Relaxed structures from a DFT study of these cases:
- bis(cyclopentadienyl)dimethylhafnium adsorbed on a full inhibitor layer of acetylacetone (enol) (bound by Hacac + NH2* → C5H7O2* + NH3; 3.4 per nm²) on amorphous Si3N4 with 4.3 NH2 and 4.3 NH per nm²
- the reaction [C5H7O2]* + HfCp2Me2 → Me* + [C5H7O2]Hf(C5H5)2Me (HfCp2Me2 = bis(cyclopentadienyl)dimethylhafnium) at a full inhibitor layer of acetylacetone (enol) (bound by Hacac + NH2* → C5H7O2* + NH3; 3.4 per nm²) on amorphous Si3N4 with 4.3 NH2 and 4.3 NH per nm²
- the reaction N-H* + HfCp2Me2 → N-Hf(C5H5)2Me* + CH4 (HfCp2Me2 = bis(cyclopentadienyl)dimethylhafnium) at a full inhibitor layer of acetylacetone (enol) (bound by Hacac + NH2* → C5H7O2* + NH3; 3.4 per nm²) on amorphous Si3N4 with 4.3 NH2 and 4.3 NH per nm²
- bis(cyclopentadienyl)dimethylhafnium adsorbed on a full inhibitor layer of acetylacetone (enol) (bound by Hacac + NH2* → C5H7O2* + NH3; 3.4 per nm²), less one molecule per cell, on amorphous Si3N4 with 4.3 NH2 and 4.3 NH per nm²
- the reaction N-H* + HfCp2Me2 → N-Hf(C5H5)2Me* + CH4 (HfCp2Me2 = bis(cyclopentadienyl)dimethylhafnium) at a full inhibitor layer of acetylacetone (enol) (bound by Hacac + NH2* → C5H7O2* + NH3; 3.4 per nm²), less one molecule per cell, on amorphous Si3N4 with 4.3 NH2 and 4.3 NH per nm²
- the reaction [C5H7O2]* + HfCp2Me2 → Me* + [C5H7O2]Hf(C5H5)2Me (HfCp2Me2 = bis(cyclopentadienyl)dimethylhafnium) at a full inhibitor layer of acetylacetone (enol) (bound by Hacac + NH2* → C5H7O2* + NH3; 3.4 per nm²), less one molecule per cell, on amorphous Si3N4 with 4.3 NH2 and 4.3 NH per nm²

They can include metastable forms and reference structures, such as a clean host or a free molecule. Learned potentials proposed many of the starting structures, and made any amorphous part.

A slab (C27H59HfN43O6Si31), relaxed in r2SCAN+rVV10 with the first 39 atoms held:
167
Lattice="10.7284 0 0 0.5929 10.8538 0 0 0 30" pbc="T T F"
H 2.188 4.547 6
H 5.754 2.33 6.18
H 10.494 4.261 6.169
H 3.997 7.335 6.398
H 6.981 8.052 6.417
H 3.483 2.948 6.589
H 6.258 10.457 6.727
H 5.228 4.859 6.786
Si 1.007 4.577 6.898
H 1.956 8.568 7.009
H 10.335 1.802 7.178
N 3.734 6.919 7.282
Si 5.192 1.868 7.478
N 3.711 2.662 7.536
N 8.811 6.255 7.483
H 2.967 10.382 7.474
N 5.474 0.144 7.553
H 8.732 0.884 7.606
H 11.187 8.916 7.608
N 0.959 6.191 7.706
Si 7.428 7.49 7.714
N 8.138 0.096 7.828
Si 4.791 5.75 7.882
Si 2.231 7.385 7.867
N 10.335 8.554 8.019
N 1.193 3.546 8.275
Si 10.277 6.88 8.401
N 3.258 10.443 8.433
Si 10.619 2.415 8.501
N 6.178 6.616 8.522
Si 6.697 0.455 8.707
N 6.376 2.136 8.839
Si 2.889 3.427 8.774
Si 9.291 9.658 8.783
Si 8.696 4.95 8.914
N 7.897 8.588 8.904
N 9.094 3.269 8.985
N 3.942 4.813 9.137
N 2.371 7.853 9.543
Si 2.257 0.796 9.611
N 0.536 1.133 9.558
Si 3.487 9.263 9.632
Si 7.502 3.026 9.84
N 9.793 5.964 9.789
N 7.275 4.738 9.895
N 3.064 2.267 10.002
N 4.989 8.641 10.007
Si 6.647 8.92 10.04
Si 6.427 6.198 10.215
N 7.109 10.532 10.349
N 9.654 10.508 10.323
Si 3.93 5.098 10.824
N 3.426 10.567 10.798
Si 10.536 0.256 10.904
Si 1.963 7.076 11.106
N 7.05 7.587 11.093
N 5.013 6.293 11.236
N 2.309 5.345 11.318
N 7.803 2.447 11.453
Si 10.02 5.758 11.455
Si 8.43 10.34 11.521
Si 3.665 2.451 11.617
N 4.649 3.788 11.577
Si 4.709 7.955 11.617
N 0.974 9.682 11.641
N 11.102 7.058 11.738
N 10.51 4.119 11.812
N 3.042 7.993 12.134
N 4.747 1.27 12.233
Si 4.393 10.698 12.239
N 10.51 1.361 12.269
Si 9.441 2.764 12.299
H 5.168 3.996 12.427
Si 1.424 4.237 12.35
Si 10.65 8.566 12.44
N 8.962 8.863 12.392
Si 6.464 1.772 12.539
N 8.719 6.037 12.542
Si 7.914 7.519 12.537
N 2.228 2.714 12.596
N 5.293 9.279 12.596
N 7.402 0.396 12.91
Si 2.16 9.346 12.872
Si 1.293 1.372 13.212
H 8.549 5.325 13.243
N 2.962 10.829 13.3
H 5.222 9.038 13.593
H 3.575 6.208 13.683
H 7.838 10.676 13.728
N 6.201 2.912 13.79
N 9.041 3.168 13.921
O 1.211 4.868 13.903
O 6.961 7.574 13.922
N 0.888 8.757 13.884
H 3.852 4.501 14.053
H 6.999 3.385 14.197
H 5.432 2.761 14.424
H 9.737 3.703 14.443
H 8.772 2.379 14.497
C 3.479 5.446 14.458
H 1.014 8.073 14.619
O 0.831 1.615 14.788
C 2.054 5.285 14.843
H 10.221 10.625 14.844
H 9.371 8.296 14.951
O 4.343 8.358 15.025
H 3.515 1.653 15.13
C 7.315 7.799 15.198
H 4.086 5.744 15.307
H 9.064 6.593 15.293
C 8.75 7.611 15.534
C 9.46 0.002 15.898
C 1.568 1.232 15.863
H 9.359 1.08 15.991
C 2.892 1.907 15.996
H 2.756 2.993 16.004
O 10.122 4.761 16.094
C 1.631 5.558 16.11
C 4.974 8.282 16.081
C 6.414 8.129 16.166
H 9.146 10.365 16.249
H 6.229 1.926 16.281
H 5.225 4.2 16.487
H 8.95 7.808 16.585
C 1.134 0.305 16.74
C 0.318 5.337 16.676
C 11.224 10.37 16.703
H 2.382 5.963 16.777
H 3.406 1.6 16.906
H 8.444 3.353 16.915
C 6.847 1.792 17.155
H 6.832 8.203 17.162
H 3.18 8.504 17.239
C 4.241 8.317 17.398
O 11.153 9.334 17.359
H 1.809 0.041 17.546
C 8.01 2.539 17.48
C 5.328 4.587 17.489
H 7.38 5.462 17.467
H 4.383 7.364 17.92
C 6.469 5.251 18.008
H 10.889 6.965 18.049
C 6.669 0.801 18.147
C 10.85 5.87 18.073
H 4.66 9.086 18.054
H 5.864 0.083 18.188
H 3.39 4.041 18.442
C 4.358 4.513 18.515
H 9.891 5.541 18.47
C 8.54 2.003 18.675
H 0.93 5.544 18.733
C 7.708 0.939 19.091
H 9.417 2.359 19.193
Hf 6.311 3.068 19.203
H 3.875 1.512 19.335
C 6.196 5.591 19.352
C 4.899 5.128 19.667
H 7.833 0.351 19.987
H 6.871 6.089 20.03
C 4.61 1.882 20.059
H 4.996 1.004 20.59
H 4.417 5.201 20.63
H 4.057 2.49 20.783
H 8.306 4.054 21.021
C 7.394 3.455 21.122
H 7.689 2.511 21.592
H 6.743 3.989 21.823

A slab (C15H43N43O6Si31), relaxed in r2SCAN+rVV10 with the first 39 atoms held:
138
Lattice="10.7284 0 0 0.5929 10.8538 0 0 0 27.5" pbc="T T F"
H 2.188 4.547 6
H 5.754 2.33 6.18
H 10.494 4.261 6.169
H 3.997 7.335 6.398
H 6.981 8.052 6.417
H 3.483 2.948 6.589
H 6.258 10.457 6.727
H 5.228 4.859 6.786
Si 1.007 4.577 6.898
H 1.956 8.568 7.009
H 10.335 1.802 7.178
N 3.734 6.919 7.282
Si 5.192 1.868 7.478
N 3.711 2.662 7.536
N 8.811 6.255 7.483
H 2.967 10.382 7.474
N 5.474 0.144 7.553
H 8.732 0.884 7.605
H 11.187 8.916 7.608
N 0.959 6.191 7.706
Si 7.428 7.49 7.714
N 8.138 0.096 7.828
Si 4.791 5.75 7.882
Si 2.231 7.385 7.867
N 10.335 8.554 8.019
N 1.193 3.546 8.275
Si 10.277 6.88 8.401
N 3.258 10.443 8.433
Si 10.619 2.415 8.501
N 6.178 6.616 8.522
Si 6.697 0.455 8.707
N 6.376 2.136 8.839
Si 2.889 3.427 8.774
Si 9.291 9.658 8.783
Si 8.696 4.95 8.914
N 7.897 8.588 8.904
N 9.094 3.269 8.985
N 3.942 4.813 9.137
N 2.371 7.853 9.543
N 0.548 1.138 9.549
Si 2.267 0.796 9.614
Si 3.491 9.26 9.631
Si 7.498 3.025 9.843
N 9.781 5.976 9.792
N 7.275 4.739 9.894
N 3.068 2.27 10.008
N 4.986 8.625 10.005
Si 6.643 8.922 10.039
Si 6.425 6.196 10.217
N 7.106 10.533 10.337
N 9.651 10.54 10.3
Si 3.935 5.089 10.829
N 3.433 10.561 10.803
Si 10.535 0.266 10.881
Si 1.97 7.076 11.104
N 7.04 7.587 11.1
N 2.314 5.346 11.313
N 5.016 6.285 11.25
N 7.792 2.453 11.457
Si 10.019 5.765 11.45
Si 8.436 10.359 11.499
Si 3.662 2.449 11.629
N 4.644 3.789 11.607
Si 4.72 7.949 11.626
N 0.979 9.684 11.595
N 0.386 7.056 11.742
N 10.502 4.122 11.796
N 3.047 7.998 12.139
N 4.739 1.267 12.239
N 10.497 1.362 12.246
Si 9.428 2.768 12.292
Si 1.417 4.24 12.331
N 8.982 8.875 12.315
Si 4.383 10.707 12.257
Si 10.651 8.58 12.41
H 5.129 3.983 12.482
N 8.709 6.031 12.543
Si 7.955 7.537 12.514
Si 6.463 1.754 12.553
N 2.214 2.718 12.601
N 5.266 9.282 12.594
Si 2.146 9.366 12.839
N 7.393 0.373 12.896
Si 1.267 1.38 13.198
N 2.939 10.841 13.305
H 8.93 5.642 13.457
H 5.794 9.289 13.46
H 7.784 10.649 13.707
N 6.213 2.862 13.837
H 3.597 6.176 13.767
N 9.066 3.101 13.939
O 1.183 4.912 13.855
N 0.87 8.799 13.86
O 7.166 7.821 13.952
H 6.289 5.333 14.119
H 7.091 3.228 14.203
H 9.649 3.805 14.383
H 3.781 4.528 14.374
H 9.049 2.277 14.527
H 5.617 2.508 14.574
C 3.379 5.517 14.614
H 0.965 8.108 14.593
O 0.738 1.622 14.754
C 1.91 5.454 14.817
H 9.6 0.032 14.881
C 6.591 7.242 15
C 6.639 5.765 15.059
H 3.411 1.719 15.243
H 7.675 5.445 15.204
O 6.342 10.207 15.159
O 9.768 5.602 15.388
H 3.876 5.913 15.495
C 1.42 1.348 15.889
H 2.574 3.128 15.913
H 6.039 5.378 15.88
C 1.315 5.931 15.948
C 9.891 10.847 15.927
C 2.726 2.052 16.03
C 6.012 7.998 15.976
C 5.941 9.441 16.043
H 9.119 10.089 16.06
H 8.888 0.972 16.198
C 10.62 5.941 16.218
H 1.968 6.333 16.712
C 0.941 0.507 16.829
H 5.588 7.451 16.808
C 11.056 10.532 16.825
H 3.178 1.855 17
H 4.206 10.058 17.091
C 5.285 10.012 17.274
H 5.053 0.171 17.445
C 10.202 6.424 17.576
H 10.363 7.506 17.64
O 10.992 9.597 17.619
H 1.567 0.347 17.699
H 9.147 6.208 17.738
H 5.447 9.397 18.159
H 10.808 5.966 18.36

A slab (C15H43N43O6Si31), relaxed in r2SCAN+rVV10 with the first 39 atoms held:
138
Lattice="10.7284 0 0 0.5929 10.8538 0 0 0 27.5" pbc="T T F"
H 2.188 4.547 6
H 5.754 2.33 6.18
H 10.494 4.261 6.169
H 3.997 7.335 6.398
H 6.981 8.052 6.417
H 3.483 2.948 6.589
H 6.258 10.457 6.727
H 5.228 4.859 6.786
Si 1.007 4.577 6.898
H 1.956 8.568 7.009
H 10.335 1.802 7.178
N 3.734 6.919 7.282
Si 5.192 1.868 7.478
N 3.711 2.662 7.536
N 8.811 6.255 7.483
H 2.967 10.382 7.474
N 5.474 0.144 7.553
H 8.732 0.884 7.605
H 11.187 8.916 7.608
N 0.959 6.191 7.706
Si 7.428 7.49 7.714
N 8.138 0.096 7.828
Si 4.791 5.75 7.882
Si 2.231 7.385 7.867
N 10.335 8.554 8.019
N 1.193 3.546 8.275
Si 10.277 6.88 8.401
N 3.258 10.443 8.433
Si 10.619 2.415 8.501
N 6.178 6.616 8.522
Si 6.697 0.455 8.707
N 6.376 2.136 8.839
Si 2.889 3.427 8.774
Si 9.291 9.658 8.783
Si 8.696 4.95 8.914
N 7.897 8.588 8.904
N 9.094 3.269 8.985
N 3.942 4.813 9.137
N 2.371 7.853 9.543
Si 2.256 0.795 9.611
N 0.535 1.134 9.559
Si 3.486 9.263 9.632
Si 7.502 3.025 9.838
N 9.795 5.964 9.788
N 7.275 4.738 9.895
N 3.066 2.263 9.998
N 4.985 8.641 10.015
Si 6.645 8.917 10.04
Si 6.427 6.198 10.216
N 7.106 10.529 10.347
N 9.652 10.511 10.322
Si 3.934 5.097 10.825
N 3.419 10.565 10.801
Si 10.535 0.258 10.905
Si 1.963 7.077 11.109
N 7.054 7.585 11.088
N 5.015 6.293 11.241
N 2.315 5.348 11.318
N 7.805 2.439 11.446
Si 10.024 5.757 11.452
Si 8.427 10.341 11.516
Si 3.669 2.448 11.611
N 4.656 3.784 11.568
Si 4.701 7.953 11.626
N 0.968 9.681 11.639
N 11.103 7.058 11.742
N 10.52 4.119 11.803
N 3.036 7.992 12.143
N 4.746 1.264 12.229
Si 4.388 10.695 12.245
N 10.514 1.359 12.273
Si 9.446 2.768 12.288
Si 1.43 4.241 12.349
H 5.169 3.983 12.425
Si 10.644 8.567 12.439
N 8.959 8.862 12.388
Si 6.463 1.773 12.537
N 8.722 6.032 12.535
Si 7.918 7.513 12.53
N 2.233 2.719 12.585
N 5.288 9.274 12.607
N 7.398 0.393 12.909
Si 2.151 9.349 12.872
Si 1.306 1.389 13.216
H 8.554 5.315 13.233
N 2.952 10.829 13.307
H 5.221 9.032 13.605
H 7.782 10.651 13.701
N 6.201 2.911 13.785
N 9.027 3.212 13.885
O 1.23 4.871 13.903
H 3.637 6.125 13.86
O 6.975 7.559 13.918
N 0.874 8.769 13.891
H 3.869 4.377 14.014
H 6.985 3.445 14.138
H 9.719 3.727 14.432
H 8.661 2.471 14.467
H 5.488 2.726 14.474
C 3.518 5.271 14.533
H 1.015 8.053 14.592
O 0.953 1.773 14.788
H 9.56 0.256 14.86
C 2.087 5.099 14.896
H 3.772 1.332 15.021
O 4.37 8.277 15.022
H 9.225 6.697 15.13
H 9.299 8.462 15.087
C 7.321 7.684 15.209
H 4.135 5.43 15.415
C 8.775 7.609 15.531
C 0.618 0.943 15.805
H 3.013 2.705 15.816
C 9.905 0.564 15.851
C 3.614 1.812 15.992
O 10.088 4.661 16.051
C 4.96 8.038 16.079
H 9.316 1.433 16.166
C 1.677 5.173 16.192
C 6.397 7.868 16.191
H 4.574 2.065 16.443
H 8.935 7.625 16.607
H 10.327 10.612 16.563
C 1.499 0.535 16.743
C 0.353 4.93 16.725
C 2.917 0.836 16.904
H 2.452 5.386 16.916
H 3.118 7.88 17.142
H 6.79 7.872 17.199
C 4.183 7.943 17.364
H 1.703 10.732 17.513
O 3.548 0.293 17.806
H 4.359 8.855 17.945
H 4.506 7.09 17.967
C 10.971 5.001 18.231
H 9.927 4.94 18.531
H 0.696 5.917 18.617
H 0.792 4.165 18.674

A slab (C27H59HfN43O6Si31), relaxed in r2SCAN+rVV10 with the first 39 atoms held:
167
Lattice="10.7284 0 0 0.5929 10.8538 0 0 0 30" pbc="T T F"
H 2.188 4.547 6
H 5.754 2.33 6.18
H 10.494 4.261 6.169
H 3.997 7.335 6.398
H 6.981 8.052 6.417
H 3.483 2.948 6.589
H 6.258 10.457 6.727
H 5.228 4.859 6.786
Si 1.007 4.577 6.898
H 1.956 8.568 7.009
H 10.335 1.802 7.178
N 3.734 6.919 7.282
Si 5.192 1.868 7.478
N 3.711 2.662 7.536
N 8.811 6.255 7.483
H 2.967 10.382 7.474
N 5.474 0.144 7.553
H 8.732 0.884 7.606
H 11.187 8.916 7.608
N 0.959 6.191 7.706
Si 7.428 7.49 7.714
N 8.138 0.096 7.828
Si 4.791 5.75 7.882
Si 2.231 7.385 7.867
N 10.335 8.554 8.019
N 1.193 3.546 8.275
Si 10.277 6.88 8.401
N 3.258 10.443 8.433
Si 10.619 2.415 8.501
N 6.178 6.616 8.522
Si 6.697 0.455 8.707
N 6.376 2.136 8.839
Si 2.889 3.427 8.774
Si 9.291 9.658 8.783
Si 8.696 4.95 8.914
N 7.897 8.588 8.904
N 9.094 3.269 8.985
N 3.942 4.813 9.137
N 2.371 7.853 9.543
N 0.574 1.16 9.544
Si 2.29 0.808 9.617
Si 3.494 9.261 9.628
N 9.769 5.984 9.788
Si 7.485 3.022 9.879
N 7.276 4.741 9.906
N 3.072 2.294 10.045
N 4.994 8.638 10.001
Si 6.647 8.926 10.036
Si 6.421 6.198 10.215
N 7.101 10.54 10.331
N 9.653 10.612 10.263
Si 3.931 5.066 10.829
N 3.479 10.572 10.789
Si 10.547 0.291 10.854
Si 1.992 7.047 11.085
N 7.007 7.598 11.123
N 4.993 6.282 11.204
N 2.311 5.313 11.318
Si 10.021 5.777 11.441
N 7.755 2.478 11.527
N 1.02 9.691 11.488
Si 8.445 10.397 11.457
Si 4.728 7.941 11.605
Si 3.645 2.448 11.692
N 4.63 3.792 11.681
N 0.409 7.054 11.69
N 10.48 4.12 11.768
N 3.057 7.973 12.114
N 10.49 1.352 12.246
N 9.033 8.904 12.183
N 4.739 1.275 12.302
Si 9.42 2.763 12.286
Si 1.38 4.233 12.337
Si 10.687 8.596 12.297
Si 4.404 10.699 12.255
Si 7.987 7.617 12.495
H 5.028 4.09 12.565
N 8.754 6.116 12.553
N 5.261 9.258 12.625
Si 6.448 1.734 12.743
N 2.177 2.716 12.681
Si 2.169 9.364 12.754
N 7.395 0.33 12.886
H 6.615 5.113 13.124
Si 1.233 1.333 13.252
N 2.942 10.826 13.261
H 8.9 5.684 13.46
H 5.272 9.004 13.615
H 7.986 10.631 13.73
O 1.05 4.977 13.831
H 3.543 5.972 13.756
N 0.878 8.828 13.754
N 9.137 3.14 13.93
O 7.21 7.945 13.941
H 5.632 6.334 13.968
C 6.188 5.415 14.076
N 6.355 2.504 14.273
H 7.167 3.135 14.277
H 9.686 3.896 14.319
H 5.556 4.625 14.448
H 3.5 4.367 14.492
H 0.988 8.136 14.481
H 9.04 2.375 14.584
C 3.232 5.417 14.644
H 3.444 2.031 14.724
O 0.699 1.296 14.809
C 1.774 5.517 14.796
H 7.002 5.571 14.777
H 9.696 7.775 14.79
H 9.314 9.474 14.824
H 5.343 10.557 14.968
C 7.67 8.167 15.171
O 4.694 8.03 15.319
C 9.098 8.518 15.303
O 9.666 5.658 15.401
H 3.762 5.824 15.497
H 2.456 10.037 15.48
C 3.774 1.583 15.647
C 4.475 0.37 15.768
H 1.449 3.486 15.888
C 1.196 6.045 15.915
H 7.78 10.576 15.854
H 8.536 0.85 16.011
H 8.19 4.453 16.037
C 0.57 1.601 16.105
H 10.441 3.555 16.064
C 10.523 5.986 16.232
Hf 6.071 2.177 16.344
C 5.434 7.891 16.296
C 6.861 8.08 16.265
H 2.161 8.467 16.293
H 9.407 8.593 16.341
C 0.607 3.046 16.412
C 2.242 9.541 16.422
C 7.58 0.543 16.451
H 5.712 5.25 16.669
H 1.869 6.399 16.685
C 7.589 4.061 16.838
C 3.668 2.157 16.934
C 4.793 0.181 17.134
C 0.335 0.709 17.091
H 3.101 9.749 17.066
C 1.061 10.114 17.128
H 3.208 3.103 17.175
C 6.283 4.498 17.186
H 7.365 8.184 17.218
H 7.824 0.125 17.433
H 0.721 3.224 17.479
H 3.969 6.91 17.525
H 5.953 10.217 17.545
C 10.14 6.305 17.649
C 4.839 7.555 17.651
H 8.899 2.524 17.767
C 7.974 3.077 17.769
H 9.058 6.284 17.76
C 4.28 1.274 17.856
H 10.545 7.28 17.937
O 11.081 9.435 17.868
H 10.779 1.142 18.044
H 4.484 8.474 18.125
C 5.885 3.798 18.344
H 10.58 5.561 18.322
H 5.561 7.079 18.314
C 6.915 2.9 18.688
H 4.366 1.425 18.921
H 4.938 3.903 18.851
H 6.897 2.187 19.5

A slab (C26H55HfN43O6Si31), relaxed in r2SCAN+rVV10 with the first 39 atoms held:
162
Lattice="10.7284 0 0 0.5929 10.8538 0 0 0 30" pbc="T T F"
H 2.188 4.547 6
H 5.754 2.33 6.18
H 10.494 4.261 6.169
H 3.997 7.335 6.398
H 6.981 8.052 6.417
H 3.483 2.948 6.589
H 6.258 10.457 6.727
H 5.228 4.859 6.786
Si 1.007 4.577 6.898
H 1.956 8.568 7.009
H 10.335 1.802 7.178
N 3.734 6.919 7.282
Si 5.192 1.868 7.478
N 3.711 2.662 7.536
N 8.811 6.255 7.483
H 2.967 10.382 7.474
N 5.474 0.144 7.553
H 8.732 0.884 7.606
H 11.187 8.916 7.608
N 0.959 6.191 7.706
Si 7.428 7.49 7.714
N 8.138 0.096 7.828
Si 4.791 5.75 7.882
Si 2.231 7.385 7.867
N 10.335 8.554 8.019
N 1.193 3.546 8.275
Si 10.277 6.88 8.401
N 3.258 10.443 8.433
Si 10.619 2.415 8.501
N 6.178 6.616 8.522
Si 6.697 0.455 8.707
N 6.376 2.136 8.839
Si 2.889 3.427 8.774
Si 9.291 9.658 8.783
Si 8.696 4.95 8.914
N 7.897 8.588 8.904
N 9.094 3.269 8.985
N 3.942 4.813 9.137
N 2.371 7.853 9.543
N 0.556 1.148 9.548
Si 2.275 0.799 9.615
Si 3.493 9.259 9.63
N 9.774 5.978 9.79
Si 7.492 3.024 9.857
N 7.274 4.739 9.895
N 3.071 2.278 10.02
N 4.992 8.634 10.02
Si 6.65 8.92 10.043
Si 6.428 6.198 10.222
N 7.092 10.537 10.34
N 9.636 10.579 10.291
Si 3.937 5.077 10.824
N 3.46 10.566 10.793
Si 10.53 0.281 10.868
Si 1.969 7.057 11.087
N 7.027 7.595 11.119
N 5.012 6.277 11.241
N 2.309 5.326 11.282
N 7.776 2.468 11.486
Si 10.008 5.772 11.451
N 0.99 9.685 11.527
Si 8.42 10.399 11.494
N 4.633 3.782 11.64
Si 4.715 7.94 11.622
Si 3.647 2.438 11.652
N 11.111 7.06 11.71
N 10.5 4.127 11.784
N 3.041 7.975 12.12
N 4.738 1.268 12.273
N 10.483 1.354 12.251
Si 9.426 2.772 12.275
Si 1.414 4.23 12.307
Si 10.654 8.595 12.347
N 8.983 8.906 12.278
Si 4.395 10.694 12.256
H 5.061 4.028 12.528
N 8.704 6.067 12.541
Si 7.95 7.577 12.533
N 2.183 2.697 12.622
Si 6.441 1.806 12.661
N 5.257 9.251 12.653
Si 2.15 9.357 12.779
N 7.375 0.396 12.911
Si 1.237 1.345 13.238
N 2.933 10.822 13.265
H 8.827 5.593 13.43
H 3.777 5.893 13.513
H 5.201 8.996 13.644
H 7.848 10.666 13.726
O 1.24 4.964 13.811
N 0.868 8.816 13.792
N 9.117 3.217 13.894
N 6.277 2.828 14.033
H 7.04 3.51 13.967
O 7.151 7.731 14.008
H 9.799 3.838 14.308
H 3.806 4.327 14.337
C 3.521 5.378 14.44
H 3.449 2.055 14.473
H 0.992 8.108 14.502
H 8.813 2.512 14.551
C 2.072 5.494 14.698
O 0.768 1.415 14.805
H 9.211 9.587 14.764
H 9.623 7.893 14.884
H 5.563 10.752 14.981
H 4.077 5.848 15.236
C 7.57 8.261 15.172
H 6.119 5.658 15.304
C 8.989 8.665 15.303
C 3.776 1.722 15.44
O 10.02 5.86 15.367
O 4.597 8.013 15.359
H 2.49 10.18 15.469
H 0.731 3.745 15.643
C 4.593 0.606 15.703
C 1.584 6.048 15.844
H 8.458 4.624 15.914
H 7.434 0.252 15.971
C 0.476 1.692 16.077
Hf 5.954 2.631 16.121
H 8.599 1.541 16.237
C 6.33 5.097 16.201
C 10.909 6.091 16.193
C 6.748 8.391 16.247
C 5.34 8.107 16.338
H 2.255 8.609 16.289
H 9.258 8.82 16.346
C 0.269 3.127 16.399
H 9.936 3.37 16.437
C 2.3 9.685 16.417
C 7.611 1.174 16.531
C 7.574 4.519 16.515
H 2.307 6.401 16.566
C 3.542 2.397 16.655
H 2.959 3.297 16.773
C 4.858 0.583 17.092
C 0.274 0.787 17.058
H 3.155 9.925 17.056
C 1.102 10.214 17.125
C 5.429 4.787 17.246
H 7.244 8.689 17.162
H 4.395 5.085 17.312
H 0.689 3.366 17.375
H 7.721 0.871 17.578
C 10.569 6.421 17.616
H 6.076 10.725 17.604
C 4.203 1.68 17.683
C 4.816 7.951 17.75
C 7.457 3.865 17.762
H 9.495 6.333 17.773
H 10.896 7.443 17.842
H 3.793 7.583 17.752
O 11.161 9.513 17.884
H 10.582 1.201 17.969
C 6.136 4.037 18.219
H 8.236 3.319 18.271
H 0.374 5.756 18.302
H 5.461 7.279 18.318
H 4.83 8.92 18.255
H 4.212 1.932 18.731
H 5.73 3.656 19.143
